Relaxed structures from a DFT study of interstitial H near the interface of amorphous HfO2 on amorphous Al2O3

They can include metastable forms and reference structures, such as a clean host or a free molecule. Learned potentials proposed many of the starting structures, and made any amorphous part.

A periodic cell (Al52HHf40O158, net moment 1 μB), relaxed in r2SCAN:
251
Lattice="11 0 0 0 11 0 0 0 23.3476" pbc="T T T"
O 0.726 4.539 0.102
Al 3.409 7.165 0.069
Hf 10.975 6.573 0.198
Hf 1.184 9.557 0.332
Hf 4.696 2.263 0.44
O 2.423 0.205 0.49
O 9.667 3.051 0.519
O 3.779 5.474 0.611
O 6.925 7.231 0.631
Hf 8.168 1.789 0.833
Hf 4.439 10.034 1.067
O 1.335 7.704 1.243
O 9.775 8.033 1.237
Hf 7.956 8.922 1.186
O 4.348 7.824 1.497
O 8.511 10.913 1.467
O 0.956 1.939 1.623
O 7.515 5 1.6
O 5.096 3.714 1.948
Hf 5.466 5.806 1.865
O 4.367 1.082 1.998
O 10.257 5.623 2.045
O 6.179 9.857 1.989
Hf 0.068 3.755 2.106
O 0.611 10.01 2.21
O 7.077 1.73 2.643
Hf 2.261 0.748 2.725
O 3.149 9.883 2.651
O 1.725 4.353 2.936
Hf 10.985 8.166 2.971
O 8.261 9.048 3.244
Hf 8.516 5.293 3.355
O 9.572 3.465 3.508
O 6.726 6.499 3.491
Hf 3.349 8.045 3.525
Hf 7.315 10.874 3.532
Hf 5.293 2.569 3.65
O 4.214 6.226 3.552
O 1.588 7.143 3.678
O 3.465 1.755 4.107
O 9.573 6.993 4.117
H 4.834 9.164 4.21
O 7.089 3.96 4.316
O 9.008 0.537 4.432
O 1.217 0.859 4.416
Hf 2.619 5.076 4.501
O 4.517 4.109 4.618
Hf 7.618 7.917 4.821
O 10.973 9.07 4.815
Hf 8.434 2.484 5
O 6.467 1.485 5.104
O 6.84 9.835 5.373
Hf 10.77 10.982 5.413
O 1.879 3.47 5.501
Hf 5.804 5.509 5.462
O 7.876 5.967 5.635
O 3.213 8.06 5.573
O 1.401 6.001 5.947
O 5.881 7.523 5.915
Hf 2.611 1.579 6.042
O 4.175 0.182 6.104
O 10.288 2.017 6.13
O 10.118 5.039 6.058
Hf 10.574 7.163 6.061
Hf 4.774 9.239 6.174
O 8.862 8.475 6.277
O 3.934 5.544 6.634
O 1.425 10.969 6.787
O 4.266 2.728 6.86
O 8.143 3.135 6.853
Hf 0.685 4.143 6.981
Hf 5.618 1.226 7.246
O 0.913 8.203 7.302
O 6.356 4.994 7.394
Hf 8.477 5.058 7.445
Hf 2.659 7.024 7.413
Hf 7.913 9.841 7.404
O 9.911 10.613 7.36
O 7.71 0.824 7.567
O 1.614 2.414 7.803
O 5.859 10.12 7.825
O 9.7 6.779 7.862
Hf 9.455 1.776 8.024
O 3.736 8.696 7.984
Hf 4.686 4.205 8.237
O 1.552 5.422 8.321
Hf 0.681 9.94 8.347
O 10.1 3.804 8.378
O 3.913 0.833 8.724
O 5.907 2.572 8.8
O 8.332 9.17 9.237
O 0.001 0.807 9.341
O 4.011 6.064 9.272
O 8.346 5.465 9.514
Hf 4.313 9.951 9.506
Hf 2.205 1.707 9.616
O 3.238 3.575 9.595
Hf 9.398 7.316 9.808
O 2.129 10.378 9.775
O 1.924 7.43 9.928
O 10.98 8.673 9.923
O 8.883 2.196 9.954
O 5.819 8.491 10.088
Hf 2.159 5.254 10.213
O 5.856 0.036 10.489
O 0.853 3.744 10.5
Hf 9.565 4.062 10.487
Hf 5.494 2.079 10.74
O 5.531 4.119 10.89
Hf 4.696 7.057 10.903
O 10.544 6.026 10.958
Hf 7.294 9.665 11.011
O 3.66 1.583 11.249
O 3.595 8.791 11.18
Hf 10.19 0.895 11.264
Hf 1.484 8.96 11.414
O 8.432 7.917 11.477
O 1.259 1.454 11.599
O 8.279 0.307 11.737
O 3.159 6.043 11.919
O 8.277 4.444 12.048
O 10.173 2.75 12.084
Al 6.551 4.738 12.109
O 6.243 6.503 12.07
O 10.936 10.144 12.099
Al 0.881 3.205 12.208
O 6.439 2.116 12.602
Al 2.718 1.238 12.731
Al 10.741 6.284 12.725
O 1.082 7.484 12.84
Al 7.553 7.387 12.971
O 6.872 9.132 12.964
O 0.663 4.803 13.071
O 2.109 10.45 13.185
Al 8.096 1.371 13.277
O 2.23 2.93 13.364
O 9.091 6.354 13.547
O 4.208 0.662 13.644
Al 2.715 6.638 13.595
O 9.806 0.768 13.668
O 6.608 4.604 13.887
Al 0.299 10.697 13.866
Al 8.394 4.567 13.984
O 3.524 8.216 13.982
Al 5.602 1.592 14.109
O 8.62 2.826 14.278
Al 3.561 10.034 14.262
O 4.367 5.885 14.418
O 6.991 0.517 14.471
Al 6.822 9.752 14.63
Al 1.514 4.105 14.671
O 6.759 7.329 14.725
O 0.853 1.211 14.877
Al 10.197 2.13 14.905
Al 4.895 7.55 14.99
Al 5.368 4.63 15.109
O 1.947 5.855 15.065
O 10.808 9.652 15.207
O 5.197 2.822 15.346
O 10.817 3.835 15.324
O 5.168 9.518 15.268
O 8.204 9.208 15.604
O 8.422 5.219 15.794
O 3.031 10.797 15.783
Al 8.191 7.33 15.891
Al 2.172 1.347 16.043
O 2.38 3.206 15.991
O 9.965 7.101 16.209
O 9.624 1.22 16.317
Al 9.31 10.422 16.349
Al 10.23 5.199 16.438
Al 0.052 8.469 16.501
O 4.311 7.35 16.657
Al 2.258 6.269 16.807
O 5.831 4.896 16.863
Al 4.334 10.314 16.994
Al 5.482 2.414 17.12
O 1.623 7.938 17.159
O 5.269 0.746 17.294
O 7.229 2.85 17.343
Al 7.62 4.657 17.312
O 0.703 5.533 17.367
O 7.347 7.176 17.483
Al 8.486 1.648 17.563
O 10.338 9.706 17.632
O 8 10.967 17.617
O 2.453 1.554 17.754
Al 2.526 3.397 17.783
Al 5.603 7.627 17.806
O 9.568 4.368 17.927
O 3.177 5.193 17.895
O 5.524 9.348 18.021
O 2.968 10.078 18.225
O 4.389 3.174 18.393
Al 4.888 4.982 18.447
Al 2.115 8.667 18.702
Al 6.878 10.231 18.72
O 1.155 3.57 18.951
Al 0.125 5.069 19.044
O 9.116 2.035 19.136
O 7.591 5.115 19.057
O 5.311 6.589 19.176
Al 10.672 10.382 19.244
Al 2.668 0.519 19.263
Al 7.991 6.955 19.267
O 9.722 6.846 19.471
O 7.647 8.833 19.527
O 0.834 0.641 19.561
Al 8.794 3.825 19.575
O 0.662 8.987 19.67
O 1.087 6.248 20.04
O 3.035 7.927 19.988
O 6.685 0.429 20.094
Al 0.97 2.323 20.186
O 2.729 2.017 20.29
O 5.334 4.431 20.268
Al 3.952 3.234 20.426
Al 10.962 7.568 20.446
O 9.416 10.744 20.403
Al 8.257 1.263 20.544
O 10.235 4.223 20.537
O 3.734 10.656 20.59
Al 2.663 6.336 20.846
O 7.821 3.031 20.862
Al 5.71 6.078 20.987
O 7.266 6.947 21.023
O 2.978 4.569 21.184
Al 7.237 8.691 21.239
Al 3.965 8.898 21.178
Al 5.275 0.288 21.272
O 5.041 2.243 21.456
O 5.654 9.373 21.492
Al 6.38 3.469 21.668
O 4.343 6.98 21.752
O 0.465 2.431 21.895
O 10.957 8.109 22.147
Al 9.497 10.575 22.161
O 8.463 0.991 22.317
Al 10.336 3.868 22.345
O 6.346 5.073 22.43
O 1.978 6.434 22.527
O 8.321 9.282 22.499
O 9.367 5.504 22.716
O 0.064 10.961 22.825
O 3.154 8.945 22.867
Al 2.511 4.603 22.965
O 5.178 0.348 23.058
Al 1.343 1.575 23.239
O 6.63 2.693 23.315
O 2.831 2.833 23.258
Al 7.725 5.756 23.321

A periodic cell (Al52HHf40O158, charge +1), relaxed in r2SCAN:
251
Lattice="11 0 0 0 11 0 0 0 23.3476" pbc="T T T"
O 0.779 4.519 0.136
Hf 0.088 6.559 0.193
Hf 1.21 9.494 0.346
Hf 4.709 2.324 0.415
O 2.437 0.169 0.547
O 9.692 3.094 0.506
O 3.779 5.455 0.515
O 7.144 7.218 0.632
Hf 8.197 1.859 0.782
Hf 4.552 9.983 0.915
Hf 8.12 8.884 1.016
O 10.13 8.265 1.105
O 1.773 7.581 1.155
O 4.455 7.83 1.298
O 8.667 10.971 1.428
O 7.532 4.948 1.596
O 1.011 1.945 1.683
O 6.378 9.806 1.709
Hf 5.378 5.864 1.836
O 5.092 3.797 1.944
O 4.431 1.224 2.008
O 10.264 5.729 2.038
Hf 0.122 3.803 2.129
O 0.983 9.758 2.387
O 7.117 1.742 2.649
O 3.533 9.967 2.621
Hf 2.391 0.729 2.752
O 1.701 4.389 3.027
Hf 2.929 8.043 3.039
Hf 10.727 8.168 3.109
O 8.485 8.96 3.1
Hf 7.527 10.837 3.21
O 3.947 6.326 3.325
Hf 8.424 5.25 3.354
O 9.598 3.499 3.529
O 6.623 6.461 3.48
Hf 5.277 2.693 3.616
O 1.286 7.079 3.709
O 3.506 1.839 4.145
O 9.422 6.934 4.208
O 7.107 3.909 4.339
O 1.272 0.855 4.432
O 8.967 0.543 4.501
O 4.504 4.258 4.609
Hf 2.566 5.24 4.589
Hf 7.466 7.959 4.716
O 6.424 9.892 4.705
O 3.184 8.627 4.918
O 10.794 9.099 4.908
Hf 8.498 2.506 5.024
H 6.269 0.571 5.13
O 6.39 1.547 5.259
Hf 10.799 0.04 5.465
O 1.911 3.557 5.568
Hf 5.665 5.602 5.647
O 7.702 6.072 5.759
O 5.739 7.66 5.787
O 4.175 0.294 6.121
Hf 2.614 1.657 6.086
O 10.006 5.068 6.122
O 1.266 6.066 6.068
Hf 10.467 7.184 6.111
Hf 4.577 9.305 6.06
O 10.298 2.074 6.161
O 8.583 8.621 6.204
O 3.773 5.969 6.429
O 1.409 0.012 6.819
O 8.095 3.147 6.878
Hf 0.612 4.127 7.005
O 4.325 2.835 7.077
O 0.855 8.228 7.325
Hf 5.561 1.238 7.415
O 9.88 10.636 7.39
O 6.227 5.019 7.514
Hf 8.38 5.089 7.483
O 7.67 0.822 7.601
Hf 7.899 9.837 7.584
Hf 2.476 6.972 7.674
O 5.854 10.084 7.713
O 1.59 2.422 7.827
O 3.644 8.716 7.84
O 9.533 6.911 7.865
Hf 9.404 1.794 8.079
O 10.04 3.8 8.413
O 1.491 5.308 8.398
Hf 0.622 9.963 8.384
O 3.882 0.787 8.718
Hf 4.857 4.072 8.691
O 6.002 2.413 9.026
O 4.092 5.931 9.32
O 10.98 0.826 9.371
O 8.354 9.235 9.366
O 8.337 5.461 9.54
Hf 4.255 9.896 9.465
Hf 2.173 1.69 9.639
O 3.146 3.537 9.702
O 2.107 10.351 9.758
O 2.125 7.312 9.898
Hf 9.4 7.324 9.87
O 10.938 8.707 9.916
O 8.851 2.17 9.993
O 5.769 8.456 10.038
Hf 2.12 5.255 10.31
O 5.82 10.954 10.446
O 0.755 3.763 10.546
Hf 9.549 4.041 10.522
O 5.546 4.006 10.859
Hf 4.551 7.109 10.907
Hf 5.561 1.901 10.951
O 10.519 6.041 10.997
Hf 7.232 9.615 11.078
O 3.601 8.914 11.235
Hf 10.165 0.845 11.305
O 3.671 1.514 11.257
Hf 1.481 8.879 11.349
O 8.36 7.87 11.498
O 1.252 1.444 11.601
O 8.22 0.28 11.782
O 3.178 5.966 12.004
O 10.137 2.701 12.125
O 8.227 4.425 12.06
Al 6.496 4.74 12.102
O 6.141 6.488 12.053
O 10.96 10.111 12.104
Al 0.847 3.175 12.231
Al 2.713 1.208 12.745
O 6.462 2.089 12.739
Al 10.724 6.272 12.767
O 1.089 7.452 12.828
Al 7.484 7.329 12.987
O 6.82 9.091 13.003
O 0.635 4.78 13.085
O 2.118 10.449 13.214
Al 8.113 1.324 13.355
O 2.229 2.917 13.356
O 4.251 0.634 13.625
O 9.056 6.331 13.562
Al 2.719 6.613 13.627
O 9.816 0.723 13.685
O 6.57 4.572 13.887
Al 0.331 10.659 13.871
Al 8.362 4.529 13.993
O 3.535 8.189 13.991
Al 5.615 1.528 14.221
O 8.626 2.796 14.318
Al 3.575 10.013 14.255
O 7.012 0.459 14.547
O 4.36 5.846 14.474
Al 1.52 4.095 14.671
O 6.743 7.298 14.742
Al 6.825 9.691 14.677
O 0.875 1.196 14.87
Al 10.227 2.11 14.912
Al 4.884 7.512 15.012
Al 5.361 4.588 15.148
O 1.937 5.844 15.066
O 10.824 9.623 15.207
O 10.833 3.807 15.332
O 5.165 9.489 15.3
O 5.209 2.768 15.43
O 8.227 9.163 15.616
O 8.426 5.193 15.797
O 3.093 10.836 15.768
Al 8.209 7.286 15.883
Al 2.193 1.354 16.033
O 2.403 3.205 15.979
O 9.984 7.064 16.203
O 9.68 1.203 16.328
Al 9.324 10.405 16.349
Al 10.258 5.181 16.43
Al 0.057 8.44 16.498
O 4.282 7.314 16.673
Al 2.304 6.262 16.803
O 5.85 4.887 16.882
Al 4.341 10.3 16.998
O 1.629 7.919 17.142
Al 5.527 2.369 17.195
Al 7.635 4.667 17.331
O 0.749 5.492 17.339
O 5.35 0.687 17.416
O 7.262 2.849 17.371
O 7.352 7.155 17.471
Al 8.541 1.659 17.559
O 10.347 9.681 17.627
O 8.021 10.987 17.59
O 2.516 1.556 17.738
Al 2.546 3.394 17.771
Al 5.604 7.603 17.796
O 9.608 4.383 17.938
O 3.205 5.167 17.902
O 5.501 9.312 18.009
O 2.956 10.078 18.186
O 4.426 3.157 18.426
Al 4.916 4.974 18.456
Al 6.816 10.303 18.642
Al 2.125 8.66 18.671
O 1.185 3.533 18.946
Al 0.182 5.033 19.01
O 9.156 2.059 19.132
O 7.63 5.135 19.07
Al 2.7 0.511 19.24
O 5.321 6.58 19.17
Al 8.007 7.001 19.25
Al 10.704 10.379 19.218
O 0.87 0.636 19.535
O 9.723 6.922 19.492
O 7.618 8.902 19.462
Al 8.837 3.852 19.581
O 0.7 9.001 19.666
O 1.127 6.261 19.939
O 3.077 7.926 19.928
O 6.715 0.444 20.09
Al 1.014 2.298 20.195
O 2.767 1.986 20.295
O 5.377 4.443 20.271
Al 3.993 3.212 20.375
Al 0.016 7.568 20.427
O 9.471 10.789 20.386
Al 8.286 1.282 20.52
O 10.288 4.245 20.538
O 3.808 10.648 20.521
Al 2.706 6.315 20.747
O 7.868 3.051 20.866
Al 5.747 6.107 20.973
O 7.272 7.017 20.981
O 3.001 4.539 21.102
Al 3.998 8.897 21.127
Al 5.298 0.332 21.248
Al 7.252 8.76 21.168
O 5.09 2.261 21.416
Al 6.406 3.509 21.624
O 5.673 9.397 21.583
O 4.344 6.981 21.706
O 0.491 2.413 21.907
O 0.098 8.095 22.14
Al 9.574 10.638 22.129
O 8.499 1.018 22.305
Al 10.398 3.873 22.333
O 6.42 5.112 22.404
O 1.962 6.352 22.4
O 8.418 9.307 22.397
O 9.468 5.54 22.722
O 3.127 8.975 22.77
Al 2.531 4.573 22.877
O 0.103 10.962 22.901
O 5.182 0.435 23.029
O 2.837 2.811 23.219
Al 1.363 1.554 23.284
O 6.651 2.75 23.299
Al 7.808 5.694 23.336
Al 3.329 7.157 23.343

A periodic cell (Al52HHf40O158, charge +1), relaxed in r2SCAN:
251
Lattice="11 0 0 0 11 0 0 0 23.3476" pbc="T T T"
Al 3.344 7.16 0.004
O 0.788 4.521 0.145
Hf 0.09 6.557 0.218
Hf 1.22 9.498 0.342
Hf 4.717 2.319 0.45
O 2.443 0.169 0.549
O 9.704 3.111 0.491
O 3.788 5.45 0.525
O 7.152 7.23 0.617
Hf 8.201 1.895 0.745
Hf 4.552 9.99 0.939
Hf 8.107 8.887 1.028
O 10.104 8.242 1.134
O 1.778 7.595 1.166
O 4.458 7.825 1.315
O 8.672 0.005 1.428
O 7.519 4.945 1.555
O 1.01 1.934 1.684
O 6.382 9.823 1.729
Hf 5.376 5.83 1.851
O 4.442 1.186 2.028
O 5.094 3.778 1.98
O 10.234 5.677 2.024
Hf 0.113 3.776 2.143
O 0.947 9.795 2.379
O 7.129 1.809 2.585
O 3.504 9.947 2.634
Hf 2.381 0.72 2.764
O 1.689 4.4 3.03
Hf 2.914 8.021 3.043
Hf 10.71 8.244 3.137
O 8.467 9.002 3.121
Hf 7.562 10.943 3.163
Hf 8.453 5.243 3.289
O 3.945 6.316 3.351
O 9.579 3.483 3.524
O 6.643 6.456 3.466
Hf 5.287 2.654 3.685
O 1.238 7.1 3.7
O 3.483 1.847 4.149
O 9.406 6.942 4.202
O 1.261 0.851 4.444
O 7.121 3.98 4.352
O 8.982 0.569 4.476
O 4.503 4.248 4.635
Hf 2.562 5.214 4.601
Hf 7.483 7.948 4.704
O 6.332 9.981 4.67
O 3.101 8.618 4.933
O 10.775 9.121 4.948
Hf 8.405 2.521 5.065
H 6.28 10.909 5.057
O 6.432 1.548 5.194
Hf 10.775 0.075 5.486
O 1.891 3.547 5.572
Hf 5.655 5.633 5.623
O 5.695 7.714 5.677
O 7.673 6.164 5.821
O 4.16 0.268 6.085
Hf 2.607 1.652 6.102
O 9.98 5.09 6.142
O 1.254 6.052 6.07
Hf 10.474 7.185 6.114
Hf 4.47 9.27 6.107
O 10.274 2.087 6.186
O 8.532 8.697 6.181
O 3.771 5.996 6.423
O 1.407 0.011 6.834
O 8.071 3.175 6.921
O 4.305 2.82 7.033
Hf 0.585 4.118 7.007
Hf 5.602 1.246 7.272
O 0.86 8.214 7.337
O 9.885 10.632 7.413
O 6.2 5.026 7.492
Hf 8.356 5.122 7.496
O 7.691 0.823 7.561
Hf 7.901 9.843 7.625
Hf 2.463 6.946 7.695
O 5.856 10.094 7.667
O 1.573 2.426 7.831
O 9.508 6.967 7.861
O 3.621 8.704 7.88
Hf 9.403 1.802 8.098
O 10.034 3.808 8.429
O 1.471 5.297 8.407
Hf 0.621 9.955 8.391
O 3.858 0.781 8.67
Hf 4.85 4.042 8.656
O 5.985 2.378 8.963
O 4.085 5.911 9.301
O 10.975 0.826 9.38
O 8.38 9.254 9.407
O 8.339 5.479 9.543
Hf 4.257 9.931 9.473
Hf 2.18 1.67 9.625
O 3.151 3.52 9.697
O 2.104 10.353 9.768
O 2.148 7.297 9.915
Hf 9.402 7.333 9.883
O 10.957 8.695 9.928
O 8.835 2.173 10.007
O 5.771 8.459 10.02
Hf 2.135 5.235 10.316
O 5.838 10.952 10.427
Hf 9.553 4.046 10.53
O 0.753 3.77 10.555
O 5.575 3.996 10.814
Hf 5.581 1.9 10.911
Hf 4.539 7.115 10.878
O 10.51 6.042 11.008
Hf 7.228 9.609 11.093
O 3.694 1.488 11.24
O 3.609 8.925 11.234
Hf 10.166 0.842 11.311
Hf 1.489 8.881 11.364
O 8.354 7.865 11.509
O 1.262 1.443 11.596
O 8.22 0.274 11.787
O 3.191 5.956 12.003
O 6.128 6.486 12.037
O 10.142 2.698 12.127
O 8.224 4.426 12.056
Al 6.492 4.739 12.083
O 10.961 10.11 12.109
Al 0.852 3.169 12.232
Al 2.725 1.204 12.732
O 6.458 2.086 12.718
Al 10.726 6.267 12.775
O 1.095 7.445 12.831
Al 7.47 7.318 12.99
O 6.808 9.084 13.012
O 0.638 4.774 13.09
O 2.119 10.444 13.21
Al 8.11 1.326 13.351
O 2.24 2.912 13.352
O 4.248 0.631 13.628
O 9.053 6.325 13.566
Al 2.728 6.605 13.627
O 9.815 0.724 13.685
O 6.563 4.571 13.873
Al 0.331 10.66 13.874
Al 8.354 4.529 13.989
O 3.534 8.187 13.991
Al 5.612 1.534 14.206
O 8.622 2.798 14.314
Al 3.573 10.01 14.257
O 7.007 0.465 14.542
O 4.357 5.845 14.476
Al 1.521 4.09 14.672
O 6.739 7.285 14.744
Al 6.821 9.699 14.68
O 0.872 1.196 14.87
Al 10.223 2.11 14.911
Al 4.883 7.512 15.013
Al 5.362 4.589 15.144
O 1.937 5.84 15.068
O 10.822 9.623 15.209
O 10.833 3.804 15.336
O 5.164 9.488 15.303
O 5.212 2.77 15.423
O 8.223 9.161 15.613
O 8.421 5.19 15.796
O 3.086 10.828 15.77
Al 8.207 7.282 15.88
Al 2.191 1.35 16.032
O 2.404 3.2 15.979
O 9.982 7.062 16.201
O 9.674 1.2 16.324
Al 9.322 10.401 16.349
Al 10.255 5.178 16.431
Al 0.056 8.437 16.499
O 4.282 7.314 16.674
Al 2.3 6.261 16.804
O 5.848 4.888 16.88
Al 4.337 10.298 17
O 1.627 7.918 17.146
Al 5.523 2.368 17.189
Al 7.631 4.668 17.333
O 0.743 5.496 17.343
O 5.344 0.686 17.411
O 7.258 2.848 17.373
O 7.354 7.155 17.471
Al 8.536 1.657 17.556
O 10.345 9.676 17.628
O 8.017 10.984 17.59
O 2.507 1.551 17.738
Al 2.544 3.39 17.771
Al 5.606 7.603 17.794
O 9.602 4.384 17.938
O 3.199 5.166 17.903
O 5.499 9.311 18.011
O 2.954 10.073 18.192
O 4.418 3.155 18.418
Al 4.909 4.973 18.453
Al 6.815 10.3 18.645
Al 2.123 8.656 18.678
O 1.183 3.534 18.945
Al 0.18 5.036 19.014
O 9.16 2.055 19.128
O 7.628 5.138 19.073
Al 2.696 0.508 19.243
O 5.32 6.581 19.168
Al 10.702 10.373 19.218
Al 8.01 7.003 19.253
O 0.865 0.633 19.538
O 9.726 6.92 19.503
O 7.619 8.899 19.464
Al 8.834 3.848 19.578
O 0.697 8.996 19.673
O 3.074 7.924 19.938
O 1.124 6.256 19.957
O 6.711 0.44 20.09
Al 1.009 2.298 20.193
O 2.76 1.985 20.292
O 5.363 4.443 20.261
Al 3.984 3.21 20.376
Al 0.016 7.566 20.445
O 9.466 10.78 20.382
Al 8.281 1.279 20.51
O 10.285 4.237 20.536
O 3.803 10.648 20.528
O 7.852 3.044 20.85
Al 2.705 6.314 20.762
Al 5.746 6.11 20.962
O 7.275 7.021 20.987
O 2.997 4.536 21.114
Al 4 8.898 21.132
Al 7.255 8.764 21.173
Al 5.293 0.335 21.254
O 5.081 2.256 21.411
Al 6.391 3.508 21.608
O 5.674 9.399 21.58
O 4.347 6.979 21.711
O 0.505 2.419 21.91
Al 9.578 10.638 22.123
O 0.104 8.1 22.16
O 8.507 1.023 22.292
Al 10.418 3.887 22.329
O 6.421 5.114 22.382
O 1.97 6.357 22.418
O 8.415 9.317 22.41
O 9.479 5.555 22.71
O 3.138 8.976 22.779
Al 2.536 4.571 22.889
O 0.107 10.961 22.896
O 5.185 0.435 23.039
O 2.849 2.809 23.238
Al 1.375 1.557 23.285
O 6.64 2.762 23.28
Al 7.806 5.712 23.3
